Relaxed structures: Fm-3m K2S(111) on F-43m BeSe(110)

4 cells of K2S(111) on 5 of BeSe(110), with [10-1] along [001]; the film is strained by +1.0% and −1.0% in the plane and +0.1% along its normal. The learned potential PET-MAD placed the film on the substrate, for up to three pairs of terminations. DFT then relaxed up to 6 Å on each side of the interface, with the rest of the substrate held and the rest of the film rigid, and the same atoms of each slab alone.

The interface (50 Be, 40 K, 20 S and 50 Se atoms), relaxed in r2SCAN+rVV10:
160
Lattice="0 5.1555 0 -18.2275 0 0 0 0 51.84" pbc="T T F"
Se -18.225 1.208 6.544
Se -14.58 1.208 6.544
Se -10.934 1.208 6.544
Se -7.289 1.208 6.544
Se -3.643 1.208 6.544
Be -16.403 2.209 7.092
Be -12.757 2.209 7.092
Be -9.112 2.209 7.092
Be -5.466 2.209 7.092
Be -1.821 2.209 7.092
Be -18.225 0.011 8.422
Be -14.579 0.011 8.422
Be -10.934 0.011 8.422
Be -7.288 0.011 8.422
Be -3.643 0.011 8.422
Se -16.403 3.871 8.484
Se -12.758 3.871 8.484
Se -9.112 3.871 8.484
Se -5.467 3.871 8.484
Se -1.821 3.871 8.484
Se -14.581 1.28 10.291
Se -10.936 1.28 10.291
Se -7.29 1.28 10.291
Se -3.645 1.28 10.291
Se 0.001 1.28 10.291
Be -16.403 2.573 10.313
Be -12.758 2.573 10.313
Be -9.112 2.573 10.313
Be -5.467 2.573 10.313
Be -1.821 2.573 10.313
Be -14.582 0 12.112
Be -10.936 0 12.112
Be -7.291 0 12.112
Be -3.646 0 12.112
Be 0 0 12.112
Se -16.405 3.867 12.112
Se -12.759 3.867 12.112
Se -9.114 3.867 12.112
Se -5.468 3.867 12.112
Se -1.823 3.867 12.112
Se -14.582 1.289 13.935
Se -10.936 1.289 13.935
Se -7.291 1.289 13.935
Se -3.646 1.289 13.935
Se 0 1.289 13.935
Be -16.405 2.578 13.935
Be -12.759 2.578 13.935
Be -9.114 2.578 13.935
Be -5.468 2.578 13.935
Be -1.823 2.578 13.935
Be -14.582 0 15.758
Be -10.936 0 15.758
Be -7.291 0 15.758
Be -3.646 0 15.758
Be 0 0 15.758
Se -16.405 3.867 15.758
Se -12.759 3.867 15.758
Se -9.114 3.867 15.758
Se -5.468 3.867 15.758
Se -1.823 3.867 15.758
Se -14.582 1.289 17.581
Se -10.936 1.289 17.581
Se -7.291 1.289 17.581
Se -3.646 1.289 17.581
Se 0 1.289 17.581
Be -16.405 2.578 17.581
Be -12.759 2.578 17.581
Be -9.114 2.578 17.581
Be -5.468 2.578 17.581
Be -1.823 2.578 17.581
Be 0.002 0 19.395
Se -16.406 3.857 19.416
Se -12.76 3.856 19.405
Se -9.111 3.856 19.403
Se -5.469 3.854 19.412
Se -1.82 3.857 19.409
Be -10.933 5.149 19.382
Be -3.647 5.149 19.384
Be -14.585 5.152 19.39
Be -7.289 5.152 19.384
Se -18.225 1.295 21.24
Se -14.585 1.297 21.223
Se -10.925 1.294 21.209
Se -7.29 1.292 21.218
Se -3.649 1.295 21.21
Be -16.401 2.6 21.297
Be -12.754 2.573 21.265
Be -9.108 2.595 21.277
Be -5.468 2.586 21.292
Be -1.829 2.584 21.278
Be -10.915 4.806 22.611
Be -7.291 4.784 22.601
Be -3.657 4.812 22.612
Be -14.575 4.831 22.655
Be -0.006 4.816 22.673
Se -12.747 3.795 23.113
Se -1.835 3.79 23.144
Se -16.398 3.808 23.185
Se -9.106 3.782 23.165
Se -5.472 3.793 23.17
K -7.683 1.682 26.045
K -16.797 1.648 26.058
K -3.181 4.118 26.214
K -12.25 4.142 26.33
S -0.111 4.213 27.133
S -13.802 1.565 27.187
S -4.679 1.557 27.175
S -9.195 4.233 27.183
K -1.624 1.602 28.229
K -15.349 4.167 28.246
K -10.705 1.619 28.26
K -6.209 4.169 28.253
K -13.763 1.592 30.367
K -4.646 1.592 30.359
K -9.191 4.183 30.378
K -0.092 4.179 30.354
S -10.731 1.598 31.427
S -1.617 1.598 31.427
S -15.287 4.175 31.427
S -6.174 4.175 31.427
K -16.818 1.595 32.492
K -7.704 1.595 32.492
K -12.261 4.173 32.492
K -3.147 4.173 32.492
K -10.724 1.595 34.618
K -1.61 1.595 34.618
K -15.281 4.173 34.618
K -6.167 4.173 34.618
S -16.806 1.598 35.683
S -7.693 1.598 35.683
S -12.25 4.175 35.683
S -3.136 4.175 35.683
K -13.78 1.595 36.747
K -4.666 1.595 36.747
K -9.223 4.173 36.747
K -0.11 4.173 36.747
K -16.8 1.595 38.874
K -7.686 1.595 38.874
K -12.243 4.173 38.874
K -3.129 4.173 38.874
S -13.769 1.598 39.939
S -4.655 1.598 39.939
S -9.212 4.175 39.939
S -0.098 4.175 39.939
K -10.746 1.594 40.98
K -1.632 1.594 40.98
K -15.303 4.171 40.98
K -6.189 4.171 40.98
K -13.746 1.602 43.099
K -4.632 1.602 43.099
K -9.189 4.18 43.099
K -0.075 4.18 43.099
S -10.72 1.599 44.179
S -1.606 1.599 44.179
S -15.277 4.177 44.179
S -6.163 4.177 44.179
K -16.804 1.599 45.233
K -7.69 1.599 45.233
K -12.247 4.177 45.233
K -3.133 4.177 45.233

The strained slab of Fm-3m K2S(111) alone (40 K and 20 S atoms), relaxed in r2SCAN+rVV10:
60
Lattice="0 5.1555 0 -18.2275 0 0 0 0 33.6" pbc="T T F"
K -16.816 1.588 7.245
K -7.702 1.589 7.248
K -12.262 4.161 7.25
K -3.145 4.171 7.242
S -13.781 1.585 8.318
S -4.665 1.592 8.317
S -9.224 4.169 8.316
S -0.108 4.167 8.314
K -10.747 1.596 9.388
K -1.629 1.593 9.393
K -15.303 4.162 9.399
K -6.188 4.167 9.399
K -13.75 1.586 11.511
K -4.637 1.587 11.508
K -9.195 4.164 11.506
K -0.079 4.166 11.505
S -10.723 1.587 12.552
S -1.609 1.587 12.552
S -15.28 4.165 12.552
S -6.166 4.165 12.552
K -16.81 1.585 13.616
K -7.696 1.585 13.616
K -12.253 4.163 13.616
K -3.14 4.163 13.616
K -10.716 1.584 15.743
K -1.602 1.584 15.743
K -15.273 4.162 15.743
K -6.159 4.162 15.743
S -16.799 1.587 16.808
S -7.685 1.587 16.808
S -12.242 4.165 16.808
S -3.128 4.165 16.808
K -13.772 1.585 17.872
K -4.658 1.585 17.872
K -9.215 4.163 17.872
K -0.102 4.163 17.872
K -16.792 1.584 19.999
K -7.678 1.584 19.999
K -12.235 4.162 19.999
K -3.121 4.162 19.999
S -13.761 1.587 21.064
S -4.647 1.587 21.064
S -9.204 4.165 21.064
S -0.09 4.165 21.064
K -10.738 1.583 22.105
K -1.624 1.583 22.105
K -15.295 4.161 22.105
K -6.181 4.161 22.105
K -13.738 1.591 24.224
K -4.624 1.591 24.224
K -9.181 4.169 24.224
K -0.067 4.169 24.224
S -10.712 1.589 25.303
S -1.598 1.589 25.303
S -15.269 4.166 25.303
S -6.155 4.166 25.303
K -16.796 1.588 26.358
K -7.682 1.588 26.358
K -12.239 4.166 26.358
K -3.126 4.166 26.358
